Relaxed structures from a DFT study of Mg on Al's site next to interstitial H in Al2O3 (R-3c)

They can include metastable forms, forms that only their symmetry keeps from distorting, and reference structures, such as a clean host or a free molecule. Many lattices were held, and may come from another functional. Learned potentials proposed many of the starting structures, and made any amorphous part.

A supercell with the defect (31 Al, 1 H, 1 Mg and 48 O atoms, charge +2, net moment 2 μB), relaxed in r2SCAN:
81
Lattice="4.7596 8.2438 0 9.5191 0 0 4.7596 -2.7479 -8.6642" pbc="T T T"
Al 14.281 -0.002 -8.582
Al 9.542 0.006 -8.394
Al 11.907 4.123 -8.398
Al 16.652 4.132 -8.406
O 10.464 -1.369 -7.566
O 7.888 -0.119 -7.597
O 10.251 1.496 -7.575
O 8.055 2.75 -7.597
O 12.829 2.753 -7.578
O 10.251 4.02 -7.594
O 15.002 3.997 -7.579
O 12.62 5.622 -7.577
O 17.376 5.61 -7.596
O 5.63 -1.32 -7.526
O 12.714 -0.086 -7.506
O 14.99 1.415 -7.528
Al 7.194 1.369 -6.742
Al 11.877 1.413 -6.732
Al 9.49 5.452 -6.739
Al 14.282 5.498 -6.732
Al 9.525 2.744 -6.25
Al 7.205 -1.395 -6.227
Al 11.854 -1.421 -6.223
Al 14.277 2.816 -6.238
Mg 4.765 -0.027 -6.036
O 3.949 -1.604 -5.395
O 8.835 -1.488 -5.412
O 6.55 0.095 -5.411
O 11.207 0.116 -5.398
O 8.636 1.378 -5.42
O 6.405 2.611 -5.412
O 11.165 2.655 -5.419
O 8.783 4.193 -5.42
O 13.531 4.263 -5.412
O 10.965 5.518 -5.405
O 15.72 5.455 -5.408
O 13.351 1.485 -5.349
Al 9.544 -0.002 -4.578
Al 7.132 4.093 -4.57
Al 11.887 4.143 -4.573
Al 7.167 1.336 -4.136
Al 11.895 1.409 -4.118
Al 9.478 5.492 -4.135
Al 14.28 5.489 -4.087
H 4.87 1.279 -4.028
O 10.251 1.262 -3.262
O 7.849 2.837 -3.256
O 10.435 4.133 -3.266
O 8.067 0.001 -3.245
O 5.463 1.304 -3.229
O 12.626 2.868 -3.232
O 5.676 4.117 -3.231
O 7.86 5.361 -3.239
O 12.628 5.388 -3.238
O 15.001 6.976 -3.235
O 3.174 0.036 -3.065
O 10.244 6.87 -3.08
Al 9.512 2.752 -2.482
Al 7.088 6.772 -2.37
Al 11.988 6.875 -2.37
Al 4.734 2.823 -2.332
Al 4.752 -0.004 -1.89
Al 9.524 0.017 -1.944
Al 7.139 4.096 -1.926
Al 11.888 4.119 -1.945
O 1.664 -0.084 -1.082
O 6.411 -0.105 -1.092
O 4.045 1.49 -1.079
O 8.783 1.49 -1.098
O 6.226 2.746 -1.053
O 10.981 2.742 -1.1
O 4.018 4.022 -1.067
O 8.797 4.012 -1.099
O 6.41 5.596 -1.067
O 11.143 5.608 -1.087
O 8.59 6.861 -1.071
O 13.366 6.882 -1.075
Al 2.409 1.407 -0.221
Al 7.143 1.356 -0.23
Al 4.756 5.501 -0.233
Al 9.491 5.494 -0.223

A supercell with the defect (31 Al, 1 H, 1 Mg and 48 O atoms, charge +2, net moment 2 μB), relaxed in HSE06:
81
Lattice="4.7596 8.2438 0 9.5191 0 0 4.7596 -2.7479 -8.6642" pbc="T T T"
Al 14.284 0 -8.584
Al 9.541 0.005 -8.391
Al 11.905 4.127 -8.395
Al 16.654 4.123 -8.401
O 10.464 -1.371 -7.567
O 7.888 -0.122 -7.598
O 10.253 1.494 -7.576
O 8.059 2.746 -7.591
O 12.831 2.755 -7.582
O 10.251 4.017 -7.59
O 15.002 3.997 -7.579
O 12.621 5.622 -7.576
O 17.374 5.607 -7.598
O 5.631 -1.321 -7.529
O 12.713 -0.086 -7.51
O 14.99 1.416 -7.529
Al 7.194 1.364 -6.742
Al 11.88 1.413 -6.741
Al 9.489 5.454 -6.747
Al 14.282 5.498 -6.732
Al 9.523 2.744 -6.252
Al 7.205 -1.394 -6.227
Al 11.854 -1.422 -6.223
Al 14.276 2.815 -6.239
Mg 4.766 -0.026 -6.039
O 3.951 -1.605 -5.4
O 8.836 -1.488 -5.412
O 6.551 0.095 -5.413
O 11.209 0.118 -5.398
O 8.638 1.377 -5.418
O 13.347 1.486 -5.351
O 6.402 2.608 -5.41
O 11.164 2.661 -5.421
O 8.778 4.191 -5.421
O 13.532 4.264 -5.413
O 10.962 5.521 -5.404
O 15.72 5.455 -5.408
Al 9.545 -0.003 -4.578
Al 7.126 4.088 -4.572
Al 11.888 4.151 -4.574
Al 9.466 5.471 -4.153
Al 7.17 1.334 -4.136
Al 11.882 1.432 -4.135
Al 14.281 5.489 -4.087
H 4.867 1.283 -4.023
O 10.253 1.263 -3.262
O 7.848 2.836 -3.256
O 10.432 4.137 -3.267
O 8.067 -0.002 -3.241
O 5.458 1.297 -3.228
O 12.624 2.871 -3.233
O 5.677 4.117 -3.232
O 7.86 5.364 -3.24
O 12.63 5.389 -3.238
O 15.003 6.975 -3.235
O 3.169 0.041 -3.068
O 10.241 6.873 -3.084
Al 9.513 2.753 -2.485
Al 7.081 6.763 -2.359
Al 12.006 6.87 -2.357
Al 4.732 2.827 -2.333
Al 4.761 0.009 -1.858
Al 9.534 0.019 -1.938
Al 7.141 4.091 -1.925
Al 11.886 4.124 -1.939
O 1.676 -0.088 -1.09
O 6.417 -0.105 -1.092
O 4.042 1.493 -1.078
O 8.786 1.49 -1.099
O 6.226 2.743 -1.054
O 10.981 2.743 -1.101
O 4.02 4.021 -1.067
O 8.799 4.012 -1.101
O 6.413 5.592 -1.064
O 11.147 5.616 -1.091
O 8.597 6.863 -1.079
O 13.374 6.882 -1.07
Al 2.405 1.404 -0.223
Al 7.148 1.356 -0.229
Al 4.758 5.499 -0.231
Al 9.497 5.495 -0.228

A supercell with the defect (31 Al, 1 H, 1 Mg and 48 O atoms, charge +2, net moment 2 μB), relaxed in PBEsol:
81
Lattice="4.7596 8.2438 0 9.5191 0 0 4.7596 -2.7479 -8.6642" pbc="T T T"
Al 14.278 -0.003 -8.573
Al 9.541 0.002 -8.394
Al 11.904 4.12 -8.402
Al 16.649 4.13 -8.414
O 10.464 -1.371 -7.568
O 7.882 -0.118 -7.597
O 10.248 1.495 -7.574
O 8.058 2.754 -7.596
O 12.828 2.75 -7.571
O 10.249 4.015 -7.593
O 14.999 3.996 -7.58
O 12.619 5.621 -7.576
O 17.375 5.608 -7.601
O 5.631 -1.319 -7.516
O 12.713 -0.088 -7.498
O 14.989 1.415 -7.522
Al 7.192 1.375 -6.746
Al 11.875 1.408 -6.726
Al 9.489 5.448 -6.736
Al 14.282 5.495 -6.738
Al 7.204 -1.4 -6.227
Al 11.852 -1.423 -6.227
Al 9.529 2.743 -6.249
Al 14.279 2.817 -6.237
Mg 4.766 -0.037 -6.009
O 3.941 -1.62 -5.395
O 8.837 -1.489 -5.413
O 6.559 0.093 -5.4
O 11.208 0.115 -5.401
O 8.633 1.378 -5.417
O 6.411 2.613 -5.415
O 11.168 2.644 -5.414
O 8.789 4.191 -5.412
O 13.53 4.265 -5.411
O 10.966 5.512 -5.409
O 15.718 5.452 -5.41
O 13.368 1.489 -5.33
Al 9.545 -0.002 -4.575
Al 7.139 4.098 -4.568
Al 11.884 4.134 -4.573
H 4.847 1.304 -4.06
Al 7.16 1.34 -4.124
Al 11.913 1.379 -4.091
Al 9.492 5.523 -4.107
Al 14.28 5.488 -4.083
O 10.25 1.258 -3.257
O 7.848 2.84 -3.251
O 10.438 4.135 -3.261
O 8.071 0.006 -3.244
O 5.46 1.323 -3.244
O 12.624 2.869 -3.227
O 5.678 4.12 -3.231
O 7.86 5.358 -3.238
O 12.624 5.388 -3.239
O 15.001 6.978 -3.237
O 3.19 0.027 -3.076
O 10.247 6.888 -3.103
Al 9.513 2.752 -2.48
Al 7.101 6.793 -2.381
Al 11.956 6.883 -2.388
Al 4.738 2.819 -2.335
Al 4.739 -0.018 -1.94
Al 9.517 0.012 -1.937
Al 7.139 4.106 -1.921
Al 11.885 4.118 -1.938
O 1.643 -0.089 -1.056
O 6.402 -0.108 -1.099
O 4.05 1.488 -1.078
O 8.779 1.492 -1.098
O 10.977 2.738 -1.098
O 6.227 2.75 -1.05
O 4.017 4.021 -1.066
O 8.798 4.012 -1.096
O 6.408 5.6 -1.067
O 11.152 5.597 -1.062
O 8.581 6.86 -1.067
O 13.356 6.88 -1.079
Al 7.137 1.35 -0.239
Al 2.41 1.402 -0.23
Al 4.754 5.504 -0.239
Al 9.489 5.497 -0.227

A supercell with the defect (31 Al, 1 H, 1 Mg and 48 O atoms, charge +2, net moment 2 μB), relaxed in RPBE:
81
Lattice="4.7596 8.2438 0 9.5191 0 0 4.7596 -2.7479 -8.6642" pbc="T T T"
Al 14.278 -0.004 -8.576
Al 9.541 0.003 -8.393
Al 11.904 4.12 -8.401
Al 16.65 4.132 -8.413
O 10.459 -1.371 -7.568
O 7.884 -0.115 -7.595
O 10.25 1.492 -7.574
O 8.053 2.754 -7.596
O 12.824 2.751 -7.573
O 10.251 4.02 -7.594
O 15.001 4 -7.58
O 12.621 5.618 -7.576
O 17.378 5.606 -7.598
O 5.628 -1.322 -7.52
O 12.71 -0.085 -7.505
O 14.993 1.414 -7.526
Al 7.192 1.375 -6.745
Al 11.875 1.409 -6.728
Al 9.489 5.449 -6.734
Al 14.281 5.496 -6.738
Al 7.204 -1.4 -6.225
Al 11.851 -1.422 -6.225
Al 9.528 2.744 -6.25
Al 14.278 2.817 -6.236
Mg 4.765 -0.033 -6.014
O 3.937 -1.608 -5.384
O 8.836 -1.485 -5.413
O 6.553 0.085 -5.391
O 11.206 0.112 -5.401
O 8.636 1.377 -5.418
O 6.408 2.614 -5.415
O 11.164 2.65 -5.415
O 8.786 4.19 -5.414
O 13.527 4.262 -5.411
O 10.968 5.514 -5.408
O 15.721 5.452 -5.41
O 13.365 1.489 -5.334
Al 9.546 -0.002 -4.576
Al 7.138 4.097 -4.569
Al 11.883 4.135 -4.573
Al 7.164 1.34 -4.125
Al 11.911 1.384 -4.097
Al 9.49 5.52 -4.11
Al 14.28 5.488 -4.083
H 4.862 1.295 -4.044
O 10.254 1.262 -3.258
O 7.85 2.835 -3.252
O 10.433 4.136 -3.261
O 8.069 0.006 -3.243
O 5.465 1.32 -3.241
O 12.626 2.866 -3.228
O 5.673 4.118 -3.232
O 7.863 5.36 -3.236
O 12.627 5.391 -3.239
O 15.004 6.974 -3.237
O 3.191 0.024 -3.085
O 10.251 6.89 -3.109
Al 9.513 2.752 -2.482
Al 7.1 6.789 -2.381
Al 11.962 6.883 -2.387
Al 4.736 2.82 -2.334
Al 4.742 -0.017 -1.932
Al 9.518 0.013 -1.939
Al 7.139 4.104 -1.921
Al 11.885 4.118 -1.94
O 1.645 -0.084 -1.061
O 6.401 -0.104 -1.098
O 4.047 1.484 -1.079
O 8.778 1.487 -1.098
O 6.23 2.749 -1.051
O 10.982 2.738 -1.098
O 4.014 4.024 -1.065
O 8.796 4.015 -1.097
O 6.407 5.597 -1.067
O 11.148 5.595 -1.066
O 8.587 6.86 -1.069
O 13.361 6.88 -1.078
Al 2.409 1.402 -0.228
Al 7.138 1.352 -0.236
Al 4.754 5.503 -0.239
Al 9.489 5.496 -0.226
